Relaxed structures: P6322 SrTa4O11(10-12) on Fm-3m GeTe(110)

1 cell of SrTa4O11(10-12) on 4 of GeTe(110), with [1-210] along [001]; the film is strained by +2.4% and −4.8% in the plane and +1.4% along its normal. The learned potential PET-MAD placed the film on the substrate, for up to three pairs of terminations. DFT then relaxed up to 6 Å on each side of the interface, with the rest of the substrate held and the rest of the film rigid, and the same atoms of each slab alone.

The interface (44 Ge, 110 O, 10 Sr, 40 Ta and 44 Te atoms), relaxed in r2SCAN+rVV10:
248
Lattice="0 5.9447 0 -16.8142 0 0 0 0 57.6" pbc="T T F"
Te -16.812 2.885 7.227
Te -12.608 2.885 7.227
Te -8.405 2.885 7.227
Te -4.201 2.885 7.227
Ge -16.811 0.172 7.52
Ge -12.607 0.172 7.52
Ge -8.404 0.172 7.52
Ge -4.2 0.172 7.52
Ge -14.709 3.04 9.114
Ge -10.505 3.04 9.114
Ge -6.302 3.04 9.114
Ge -2.098 3.04 9.114
Te -14.71 5.878 9.356
Te -10.506 5.878 9.356
Te -6.303 5.878 9.356
Te -2.099 5.878 9.356
Ge -16.812 0.193 11.64
Ge -12.609 0.193 11.64
Ge -8.405 0.193 11.64
Ge -4.202 0.193 11.64
Te -12.611 2.919 11.557
Te -8.407 2.919 11.557
Te -4.204 2.919 11.557
Te 0 2.919 11.557
Te -14.713 0 13.593
Te -10.509 0 13.593
Te -6.305 0 13.593
Te -2.102 0 13.593
Ge -14.713 2.972 13.593
Ge -10.509 2.972 13.593
Ge -6.305 2.972 13.593
Ge -2.102 2.972 13.593
Ge -12.611 0 15.694
Ge -8.407 0 15.694
Ge -4.204 0 15.694
Ge 0 0 15.694
Te -12.611 2.972 15.694
Te -8.407 2.972 15.694
Te -4.204 2.972 15.694
Te 0 2.972 15.694
Te -14.713 0 17.796
Te -10.509 0 17.796
Te -6.305 0 17.796
Te -2.102 0 17.796
Ge -14.713 2.972 17.796
Ge -10.509 2.972 17.796
Ge -6.305 2.972 17.796
Ge -2.102 2.972 17.796
Ge -12.611 0 19.898
Ge -8.407 0 19.898
Ge -4.204 0 19.898
Ge 0 0 19.898
Te -12.611 2.972 19.898
Te -8.407 2.972 19.898
Te -4.204 2.972 19.898
Te 0 2.972 19.898
Te -14.713 0 22
Te -10.509 0 22
Te -6.305 0 22
Te -2.102 0 22
Ge -14.713 2.972 22
Ge -10.509 2.972 22
Ge -6.305 2.972 22
Ge -2.102 2.972 22
Ge -12.659 0.023 23.935
Ge -4.346 5.771 24.024
Te -4.164 2.935 24.058
Te -0.019 3.034 24.129
Te -8.392 2.837 24.248
Te -12.562 2.981 24.155
Ge -0.056 5.943 24.212
Ge -8.423 5.744 24.481
Ge -2.086 2.852 26.007
Te -14.772 0.16 26.135
Ge -10.527 2.948 26.096
Te -6.204 5.742 26.118
Te -2.134 0.058 26.225
Ge -6.394 2.532 26.298
Ge -14.842 3.17 26.383
Te -10.404 5.67 26.601
Ge -0.045 0.065 27.973
Te -0.012 3.269 28.359
Te -8.132 2.482 28.486
Te -12.824 3.173 28.508
Ge -8.336 5.332 28.541
Te -4.038 2.571 28.772
Ge -13.513 0.57 29.311
Ge -4.974 5.169 29.348
O -15.041 1.359 30.264
O -8.947 5.072 30.395
Ta -14.79 3.29 30.608
O -3.671 5.692 30.582
Ta -6.22 2.354 30.76
O -6.057 4.348 30.826
O -12.493 0.519 30.909
O -1.014 0.838 30.887
O -15.366 5.024 30.887
O -6.85 0.65 31.026
Sr -11.169 4.387 31.202
Ta -2.801 1.309 31.273
O -4.69 2.125 31.814
O -13.325 3.064 31.792
Ta -16.115 0.612 31.867
O -16.142 2.727 31.943
O -7.727 2.973 31.92
Ta -7.73 5.087 31.89
O -2.127 2.985 32.137
O -10.829 2.306 32.522
Ta -12.568 1.353 32.655
Sr -4.177 4.388 32.716
O -8.618 0.666 32.878
O -14.455 0.766 32.922
O -0.132 5.04 32.874
O -2.824 0.49 32.991
O -9.31 4.354 33.042
O -11.555 5.753 33.301
Ta -9.074 2.386 33.425
Ta -0.681 3.327 33.389
O -6.521 4.967 33.488
O -0.281 1.358 33.594
O -2.142 4.374 34.397
O -12.702 1.984 34.549
Ta -10.148 5.363 34.629
Ta -1.742 0.377 34.653
O -7.671 2.786 34.724
O -9.921 1.38 34.979
O -16.396 3.438 35.042
O -2.248 2.125 35.084
O -4.755 3.754 35.065
O -10.595 3.63 35.164
Sr -15.027 1.382 35.319
Ta -6.631 4.364 35.348
O -8.403 5.258 35.52
O -0.3 5.914 35.845
Ta -11.512 2.13 36.081
Ta -3.096 3.616 36.081
O -3.109 5.796 36.074
O -11.496 5.895 36.09
O -5.898 5.931 36.307
O -14.579 5.266 36.639
Sr -7.946 1.393 36.808
Ta -16.335 4.356 36.789
O -3.933 2.12 37.097
O -6.58 3.452 37.123
O -12.405 3.614 37.061
O -1.411 3.768 37.09
O -13.074 1.377 37.159
O -15.277 2.805 37.436
Ta -4.422 0.349 37.554
O -10.261 1.987 37.604
Ta -12.815 5.394 37.569
O -3.981 4.368 37.76
O -5.869 1.397 38.521
Ta -13.844 2.424 38.724
Ta -5.428 3.324 38.733
O -16.391 4.962 38.681
O -11.385 5.78 38.854
O -13.586 4.355 39.13
O -3.255 0.471 39.163
O -14.276 0.652 39.23
O -8.441 0.788 39.199
O -5.886 5.103 39.195
Ta -10.322 1.392 39.493
Sr -1.902 4.36 39.48
O -12.09 2.283 39.654
O -3.949 2.941 39.968
Ta -6.745 0.644 40.204
O -6.758 2.823 40.197
O -15.145 2.923 40.213
Ta -15.161 5.103 40.204
O -9.547 2.958 40.43
O -1.413 2.293 40.762
Ta -3.169 1.384 40.911
Sr -11.595 4.365 40.931
O -10.229 0.48 41.246
O -16.054 0.642 41.184
O -5.059 0.796 41.213
O -7.582 5.092 41.22
O -16.723 4.349 41.282
O -2.112 5.778 41.559
Ta -16.464 2.422 41.692
Ta -8.071 3.321 41.677
O -13.91 4.959 41.727
O -7.63 1.395 41.883
O -9.517 4.369 42.644
O -3.226 1.99 42.804
Ta -0.678 5.397 42.847
Ta -9.077 0.352 42.856
O -15.034 2.808 42.977
O -0.421 1.383 43.253
O -9.535 2.13 43.318
O -6.904 3.443 43.286
O -12.09 3.76 43.322
O -1.11 3.624 43.353
Sr -5.551 1.387 43.603
Ta -13.971 4.364 43.616
O -15.739 5.255 43.778
O -7.598 5.914 44.091
Ta -1.995 2.13 44.327
Ta -10.394 3.616 44.327
O -10.406 5.796 44.32
O -1.98 5.895 44.335
O -13.196 5.931 44.553
O -5.062 5.266 44.885
Sr -15.344 1.388 45.147
Ta -6.84 4.383 45.134
O -2.928 3.605 45.235
O -11.276 2.168 45.34
O -13.917 3.429 45.339
O -3.594 1.346 45.445
O -8.766 3.766 45.367
O -5.811 2.79 45.635
Ta -11.769 0.388 45.703
Ta -3.339 5.329 45.785
O -0.808 1.978 45.854
O -11.363 4.417 46.005
O -13.128 1.323 46.845
Ta -12.737 3.301 46.943
Ta -4.388 2.366 46.951
O -7.002 4.985 46.982
O -1.929 5.723 47.093
O -10.563 0.493 47.318
O -4.22 4.338 47.347
O -13.388 4.995 47.619
O -15.836 0.735 47.669
O -4.878 0.71 47.697
Sr -9.32 4.419 47.751
Ta -0.982 1.283 47.884
O -2.671 2.32 47.882
O -14.245 2.741 48.205
O -5.961 2.95 48.209
O -11.379 3.031 48.242
Ta -14.169 0.506 48.668
O -0.259 3.111 48.775
Ta -5.691 5.102 48.752
Ta -10.691 1.204 49.017
O -8.957 2.312 49
Sr -2.289 4.423 49.151
O -1.123 0.525 49.504
O -12.496 0.916 49.547
Ta -7.159 2.375 49.483
Ta -15.393 3.252 49.522
O -6.481 0.676 49.818
O -9.82 5.817 49.82
O -14.81 5.018 49.868
O -4.43 4.769 49.954
O -7.016 4.075 50.164
O -15.004 1.686 50.367

The strained slab of P6322 SrTa4O11(10-12) alone (110 O, 10 Sr and 40 Ta atoms), relaxed in r2SCAN+rVV10:
160
Lattice="0 5.9447 0 -16.8142 0 0 0 0 33.6" pbc="T T F"
O -15.281 1.672 6.644
O -6.428 4.051 6.836
O -9.036 4.713 7.06
O -7.011 0.655 7.188
O -15.493 4.997 7.163
O -3.642 5.826 7.155
O -12.343 0.495 7.504
O -0.967 0.91 7.465
Ta -6.316 2.35 7.513
Ta -14.881 3.236 7.482
Sr -11.181 4.392 7.859
Ta -2.781 1.208 7.979
O -4.551 2.268 8.099
Ta -16.115 0.499 8.347
O -13.212 3.072 8.265
Ta -7.776 5.078 8.254
O -2.086 3.03 8.744
O -15.983 2.722 8.84
O -7.51 2.921 8.785
Ta -12.485 1.256 9.124
O -10.791 2.291 9.128
Sr -4.143 4.414 9.234
O -14.438 0.694 9.346
O -8.597 0.685 9.316
O -0.091 4.97 9.382
O -2.896 0.48 9.669
O -9.242 4.314 9.661
O -11.535 5.695 9.931
O -6.466 4.958 9.998
O -0.336 1.295 10.147
Ta -9.073 2.346 10.064
Ta -0.726 3.284 10.052
O -2.114 4.397 10.997
O -12.662 1.963 11.145
Ta -10.117 5.317 11.229
Ta -1.719 0.374 11.301
O -7.646 2.771 11.362
O -9.883 1.336 11.569
O -4.704 3.744 11.616
O -2.189 2.154 11.662
O -16.38 3.409 11.659
O -10.52 3.596 11.791
Sr -14.956 1.372 11.858
Ta -6.605 4.369 11.867
O -8.352 5.27 12.075
O -0.286 5.904 12.438
Ta -11.498 2.12 12.675
Ta -3.083 3.606 12.674
O -3.095 5.786 12.667
O -11.483 5.885 12.683
O -5.885 5.92 12.9
O -14.565 5.256 13.232
Sr -7.933 1.383 13.401
Ta -16.321 4.346 13.382
O -3.92 2.11 13.691
O -6.566 3.442 13.716
O -12.392 3.604 13.654
O -1.397 3.758 13.683
O -13.06 1.367 13.753
O -15.263 2.795 14.029
Ta -4.409 0.339 14.148
O -10.247 1.977 14.198
Ta -12.801 5.384 14.162
O -3.967 4.358 14.353
O -5.855 1.387 15.115
Ta -13.83 2.414 15.317
Ta -5.415 3.314 15.326
O -16.378 4.952 15.274
O -11.372 5.77 15.447
O -13.573 4.345 15.723
O -3.241 0.461 15.757
O -14.262 0.642 15.823
O -8.428 0.778 15.792
O -5.872 5.092 15.788
Ta -10.308 1.382 16.086
Sr -1.889 4.349 16.073
O -12.077 2.273 16.248
O -3.935 2.931 16.561
Ta -6.731 0.634 16.797
O -6.744 2.813 16.791
O -15.132 2.912 16.806
Ta -15.147 5.093 16.798
O -9.534 2.948 17.023
O -1.4 2.283 17.355
Ta -3.156 1.374 17.505
Sr -11.582 4.355 17.524
O -10.215 0.47 17.839
O -16.041 0.632 17.777
O -5.046 0.786 17.806
O -7.569 5.082 17.814
O -16.709 4.339 17.876
O -2.098 5.768 18.152
Ta -16.45 2.412 18.285
Ta -8.057 3.311 18.271
O -13.896 4.949 18.321
O -7.616 1.385 18.476
O -9.504 4.359 19.238
Ta -9.064 0.342 19.449
O -3.213 1.98 19.397
Ta -0.665 5.387 19.44
O -15.02 2.798 19.57
O -0.407 1.372 19.846
O -9.521 2.12 19.911
O -6.89 3.433 19.88
O -1.097 3.614 19.946
O -12.077 3.75 19.915
Sr -5.538 1.377 20.196
Ta -13.957 4.354 20.209
O -15.725 5.245 20.371
O -7.584 5.904 20.684
Ta -1.982 2.12 20.921
Ta -10.38 3.606 20.92
O -10.393 5.786 20.913
O -1.966 5.885 20.929
O -13.182 5.92 21.146
O -5.049 5.256 21.478
Sr -15.331 1.378 21.74
Ta -6.827 4.373 21.727
O -2.915 3.595 21.829
O -11.262 2.158 21.933
O -13.903 3.419 21.932
O -3.58 1.336 22.038
O -8.753 3.756 21.96
O -5.797 2.78 22.229
Ta -11.756 0.378 22.296
O -0.795 1.968 22.447
Ta -3.326 5.319 22.379
O -11.35 4.407 22.598
O -13.115 1.313 23.438
Ta -4.374 2.356 23.544
Ta -12.724 3.291 23.537
O -6.988 4.975 23.575
O -1.915 5.713 23.686
O -10.55 0.483 23.911
O -4.206 4.328 23.941
O -13.375 4.984 24.212
O -15.823 0.724 24.263
O -4.865 0.7 24.29
Sr -9.306 4.409 24.344
Ta -0.969 1.273 24.477
O -2.658 2.31 24.476
O -14.231 2.731 24.798
O -5.948 2.94 24.802
O -11.365 3.021 24.835
Ta -14.155 0.496 25.261
Ta -5.677 5.092 25.345
O -0.246 3.101 25.368
Ta -10.677 1.194 25.61
O -8.943 2.302 25.594
Sr -2.275 4.413 25.744
O -1.11 0.515 26.097
O -12.482 0.906 26.14
Ta -7.146 2.365 26.076
Ta -15.38 3.242 26.115
O -6.468 0.666 26.411
O -9.807 5.807 26.413
O -4.416 4.758 26.547
O -14.796 5.008 26.461
O -7.002 4.065 26.757
O -14.991 1.676 26.96

The interface (44 Ge, 110 O, 10 Sr, 40 Ta and 44 Te atoms), relaxed in r2SCAN+rVV10:
248
Lattice="0 5.9447 0 -16.8142 0 0 0 0 60.48" pbc="T T F"
Te -16.812 2.885 7.915
Te -12.608 2.885 7.915
Te -8.405 2.885 7.915
Te -4.201 2.885 7.915
Ge -16.811 0.172 8.209
Ge -12.607 0.172 8.209
Ge -8.404 0.172 8.209
Ge -4.2 0.172 8.209
Ge -14.709 3.04 9.803
Ge -10.505 3.04 9.803
Ge -6.302 3.04 9.803
Ge -2.098 3.04 9.803
Te -14.71 5.878 10.045
Te -10.506 5.878 10.045
Te -6.303 5.878 10.045
Te -2.099 5.878 10.045
Te -12.611 2.919 12.246
Te -8.407 2.919 12.246
Te -4.204 2.919 12.246
Te 0 2.919 12.246
Ge -16.812 0.193 12.329
Ge -12.609 0.193 12.329
Ge -8.405 0.193 12.329
Ge -4.202 0.193 12.329
Te -14.713 0 14.281
Te -10.509 0 14.281
Te -6.305 0 14.281
Te -2.102 0 14.281
Ge -14.713 2.972 14.281
Ge -10.509 2.972 14.281
Ge -6.305 2.972 14.281
Ge -2.102 2.972 14.281
Ge -12.611 0 16.383
Ge -8.407 0 16.383
Ge -4.204 0 16.383
Ge 0 0 16.383
Te -12.611 2.972 16.383
Te -8.407 2.972 16.383
Te -4.204 2.972 16.383
Te 0 2.972 16.383
Te -14.713 0 18.485
Te -10.509 0 18.485
Te -6.305 0 18.485
Te -2.102 0 18.485
Ge -14.713 2.972 18.485
Ge -10.509 2.972 18.485
Ge -6.305 2.972 18.485
Ge -2.102 2.972 18.485
Ge -12.611 0 20.587
Ge -8.407 0 20.587
Ge -4.204 0 20.587
Ge 0 0 20.587
Te -12.611 2.972 20.587
Te -8.407 2.972 20.587
Te -4.204 2.972 20.587
Te 0 2.972 20.587
Te -14.713 0 22.689
Te -10.509 0 22.689
Te -6.305 0 22.689
Te -2.102 0 22.689
Ge -14.713 2.972 22.689
Ge -10.509 2.972 22.689
Ge -6.305 2.972 22.689
Ge -2.102 2.972 22.689
Ge -8.398 0.201 24.602
Ge -4.005 0.083 24.748
Te -0.046 2.912 24.737
Ge -16.674 0.117 24.835
Te -12.637 2.926 24.78
Te -4.16 2.906 24.839
Te -8.391 2.955 24.768
Ge -12.814 0.06 24.855
Ge -14.501 3.075 26.832
Te -10.453 0.017 26.932
Te -14.76 5.904 26.899
Te -6.298 5.877 26.851
Ge -2.331 3.051 26.973
Te -2.145 5.851 26.964
Ge -6.335 2.949 27.096
Ge -10.456 3.08 27.094
Ge -4.232 0.094 28.746
Ge -8.331 5.857 28.703
Te -12.665 3.054 28.864
Te -8.387 3.021 28.991
Ge -12.257 0.379 29.095
Te -4.241 2.814 29.13
Te -16.778 2.744 29.589
O -10.786 0.878 30.297
Ge -0.378 5.938 30.348
O -1.935 0.736 31.338
O -12.488 4.506 31.702
O -7.954 1.022 31.823
Ta -1.534 2.608 31.809
O -4.717 0.032 31.914
Ta -10.014 1.33 31.858
O -2.253 4.33 31.938
O -16.213 5.762 31.991
O -9.677 3.225 32.193
Sr -14.704 3.649 32.216
Ta -6.282 0.765 32.587
O -10.045 5.691 32.833
O -11.58 1.975 32.962
O -3.059 2.01 33.047
O -0.179 2.379 33.031
Ta -11.333 4.156 33.025
Ta -2.933 5.842 32.951
O -5.864 2.413 33.293
O -14.503 1.498 33.628
Ta -16.162 0.553 33.789
Sr -8.034 3.741 33.895
O -1.35 0.037 34.02
O -3.74 4.314 34.025
O -6.605 5.691 34.111
O -12.935 3.475 34.218
O -12.297 5.691 34.185
O -15.214 4.939 34.398
Ta -12.722 1.507 34.596
Ta -4.246 2.622 34.571
O -4.062 0.607 34.653
O -10.211 4.046 34.766
O -5.781 3.587 35.539
O -16.37 1.138 35.693
Ta -13.768 4.534 35.743
Ta -5.397 5.519 35.837
O -11.344 1.919 35.902
O -13.614 0.546 36.152
O -3.182 2.637 36.165
O -8.389 2.929 36.228
O -5.912 1.304 36.275
O -14.293 2.813 36.292
Sr -1.824 0.55 36.473
Ta -10.34 3.54 36.553
O -12.103 4.4 36.767
O -3.964 5.095 37.011
Ta -15.176 1.312 37.247
Ta -6.761 2.798 37.247
O -6.773 4.977 37.24
O -15.161 5.077 37.256
O -9.563 5.112 37.473
O -1.429 4.447 37.805
Sr -11.611 0.574 37.974
Ta -3.185 3.538 37.955
O -16.07 2.796 38.227
O -16.738 0.559 38.326
O -7.598 1.302 38.263
O -10.244 2.634 38.289
O -5.075 2.95 38.256
O -2.127 1.987 38.602
Ta -16.479 4.576 38.735
Ta -8.086 5.475 38.721
O -13.925 1.169 38.771
O -7.645 3.549 38.926
O -9.533 0.579 39.688
O -3.242 4.144 39.847
Ta -0.694 1.606 39.89
Ta -9.093 2.506 39.899
O -15.049 4.962 40.02
O -0.437 3.537 40.296
O -6.919 5.597 40.33
O -9.55 4.284 40.361
O -1.126 5.778 40.396
O -12.106 5.914 40.365
Sr -5.567 3.541 40.646
Ta -13.986 0.573 40.659
O -15.755 1.464 40.821
O -7.613 2.123 41.134
O -10.422 2.005 41.363
O -1.995 2.104 41.379
Ta -2.011 4.284 41.37
Ta -10.409 5.77 41.37
O -13.212 2.14 41.596
O -5.078 1.475 41.928
Ta -6.834 0.566 42.078
Sr -15.26 3.546 42.097
O -2.904 5.768 42.35
O -3.573 3.531 42.449
O -11.246 4.274 42.386
O -13.893 5.606 42.412
O -8.724 5.922 42.379
O -5.776 4.959 42.725
Ta -11.735 2.503 42.844
Ta -3.314 1.604 42.858
O -0.76 4.141 42.894
O -11.294 0.577 43.049
O -13.182 3.551 43.811
O -6.89 1.171 43.97
Ta -4.343 4.578 44.013
Ta -12.742 5.478 44.022
O -1.884 1.99 44.143
O -4.085 0.564 44.419
O -13.199 1.312 44.484
O -10.568 2.625 44.453
O -4.775 2.806 44.519
O -15.755 2.942 44.488
Sr -9.216 0.569 44.769
Ta -0.821 3.546 44.782
O -2.589 4.437 44.944
O -11.262 5.095 45.257
Ta -5.66 1.312 45.493
Ta -14.058 2.798 45.493
O -14.071 4.977 45.486
O -5.644 5.077 45.502
O -0.046 5.112 45.719
O -8.726 4.447 46.051
Ta -10.427 3.534 46.215
Sr -2.278 0.543 46.305
O -6.55 2.832 46.367
O -14.976 1.349 46.507
O -0.808 2.593 46.546
O -12.473 2.942 46.509
O -7.204 0.532 46.636
O -9.486 1.903 46.825
Ta -15.424 5.518 46.892
Ta -7.033 4.511 47.02
O -4.464 1.137 47.059
O -15.031 3.61 47.202
O -10.627 4.017 47.987
Ta -16.488 2.565 48.057
O -16.69 0.555 48.152
Ta -8.157 1.471 48.21
O -5.593 4.856 48.311
O -7.89 3.45 48.527
O -14.179 5.681 48.598
O -8.553 5.669 48.663
O -0.235 4.225 48.773
Sr -12.753 3.748 48.87
O -2.633 5.878 48.867
Ta -4.755 0.452 49.081
O -6.377 1.442 49.154
O -1.1 1.99 49.403
O -14.976 2.423 49.472
O -9.306 1.957 49.767
Ta -9.536 4.127 49.802
Ta -1.066 5.703 49.873
O -3.976 2.333 50.016
O -10.783 5.613 50.041
Ta -14.53 0.753 50.122
Sr -6.218 3.623 50.461
O -11.222 3.207 50.584
Ta -2.299 2.481 50.706
O -4.753 5.585 50.685
O -16.094 0.064 50.86
O -12.982 0.989 51.048
Ta -10.834 1.335 50.965
O -1.652 4.227 51.039
O -8.374 4.298 51.147
O -1.845 0.887 51.514
O -10.157 1.19 52.543

The strained slab of P6322 SrTa4O11(10-12) alone (110 O, 10 Sr and 40 Ta atoms), relaxed in r2SCAN+rVV10:
160
Lattice="0 5.9447 0 -16.8142 0 0 0 0 35.84" pbc="T T F"
O -10.622 1.176 6.74
O -2.632 1.04 8.19
O -12.467 4.277 8.176
O -7.846 0.981 8.293
Ta -9.957 1.313 8.324
O -2.402 4.121 8.315
O -4.869 5.71 8.453
O -9.59 3.19 8.715
O -16.16 5.444 8.678
Sr -14.62 3.565 8.863
Ta -1.728 2.468 8.952
Ta -6.272 0.731 9.181
O -16.758 2.198 9.245
O -10.052 5.589 9.225
Ta -3.057 5.513 9.434
O -11.5 1.932 9.531
Ta -11.287 4.097 9.505
O -5.75 2.426 9.766
O -14.401 1.341 10.122
Ta -16.042 0.402 10.236
Sr -8.047 3.731 10.418
O -1.488 5.876 10.4
O -2.488 2.525 10.575
O -12.24 5.618 10.688
O -6.709 5.74 10.739
O -12.923 3.408 10.795
O -4.08 4.372 10.787
O -4.145 0.666 10.944
O -15.195 4.817 11.033
Ta -12.616 1.437 11.107
Ta -4.4 2.54 11.342
O -10.188 4.021 11.305
O -5.912 3.591 12.101
O -16.349 1.1 12.218
Ta -13.74 4.499 12.322
Ta -5.362 5.478 12.327
O -11.28 1.876 12.455
O -13.582 0.529 12.687
O -5.755 1.355 12.734
O -8.367 2.901 12.788
O -3.32 2.496 12.89
O -14.276 2.817 12.933
Sr -1.737 0.571 12.998
Ta -10.333 3.53 13.089
O -12.064 4.383 13.344
O -3.957 5.099 13.566
Ta -15.169 1.315 13.802
Ta -6.754 2.801 13.802
O -6.766 4.981 13.795
O -15.154 5.08 13.811
O -9.556 5.116 14.028
O -1.422 4.451 14.36
Sr -11.604 0.578 14.529
Ta -3.178 3.542 14.51
O -7.591 1.305 14.818
O -10.237 2.637 14.844
O -16.063 2.8 14.782
O -5.068 2.953 14.811
O -16.731 0.562 14.881
O -2.12 1.991 15.157
O -13.918 1.172 15.326
Ta -16.472 4.579 15.29
Ta -8.08 5.479 15.275
O -7.638 3.553 15.481
O -9.526 0.582 16.242
Ta -0.687 1.609 16.445
O -3.235 4.147 16.402
Ta -9.086 2.509 16.454
O -15.043 4.965 16.575
O -0.43 3.54 16.851
O -9.543 4.288 16.916
O -6.912 5.601 16.884
O -12.099 5.918 16.92
O -1.119 5.782 16.951
Ta -13.979 0.577 17.214
Sr -5.56 3.545 17.201
O -15.748 1.468 17.376
O -7.606 2.126 17.689
O -10.415 2.009 17.918
O -1.988 2.108 17.934
Ta -2.004 4.288 17.925
Ta -10.403 5.774 17.925
O -13.205 2.143 18.151
O -5.071 1.479 18.483
Ta -6.827 0.569 18.633
Sr -15.253 3.55 18.652
O -11.24 4.277 18.941
O -2.897 5.772 18.905
O -8.717 5.926 18.934
O -3.566 3.535 19.004
O -13.886 5.61 18.967
O -5.769 4.963 19.28
Ta -3.307 1.607 19.413
Ta -11.729 2.506 19.398
O -0.753 4.144 19.449
O -11.287 0.58 19.604
O -13.175 3.555 20.366
O -6.884 1.175 20.525
Ta -4.336 4.582 20.568
Ta -12.735 5.482 20.577
O -1.877 1.993 20.698
O -4.079 0.568 20.974
O -13.192 1.315 21.039
O -10.561 2.628 21.008
O -15.748 2.945 21.043
O -4.768 2.809 21.074
Sr -9.209 0.572 21.324
Ta -0.814 3.549 21.337
O -2.582 4.44 21.499
O -11.255 5.099 21.812
Ta -5.653 1.315 22.048
Ta -14.051 2.801 22.048
O -14.064 4.981 22.041
O -5.637 5.08 22.057
O -0.039 5.116 22.274
O -8.72 4.451 22.606
Ta -10.42 3.538 22.77
Sr -2.271 0.546 22.86
O -6.543 2.835 22.922
O -14.969 1.353 23.062
O -0.801 2.597 23.101
O -12.466 2.946 23.064
O -7.198 0.536 23.191
O -9.479 1.907 23.38
Ta -15.417 5.521 23.447
O -4.457 1.141 23.614
Ta -7.026 4.514 23.575
O -15.024 3.614 23.757
O -10.62 4.021 24.542
Ta -16.481 2.568 24.612
O -16.683 0.558 24.707
Ta -8.15 1.475 24.765
O -5.586 4.86 24.866
O -7.883 3.454 25.082
O -14.172 5.685 25.153
O -8.546 5.673 25.218
O -0.228 4.228 25.328
Sr -12.746 3.752 25.425
O -2.626 5.882 25.422
Ta -4.748 0.456 25.636
O -6.37 1.446 25.709
O -1.093 1.993 25.958
O -14.97 2.426 26.027
O -9.299 1.96 26.322
Ta -9.529 4.13 26.357
Ta -1.06 5.706 26.428
O -3.97 2.337 26.571
O -10.776 5.616 26.596
Ta -14.523 0.757 26.677
Sr -6.211 3.627 27.016
O -11.215 3.211 27.14
O -4.747 5.588 27.24
Ta -2.292 2.484 27.261
O -16.087 0.067 27.415
Ta -10.827 1.338 27.52
O -12.975 0.992 27.603
O -1.645 4.23 27.594
O -8.367 4.301 27.702
O -1.838 0.89 28.069
O -10.15 1.193 29.098
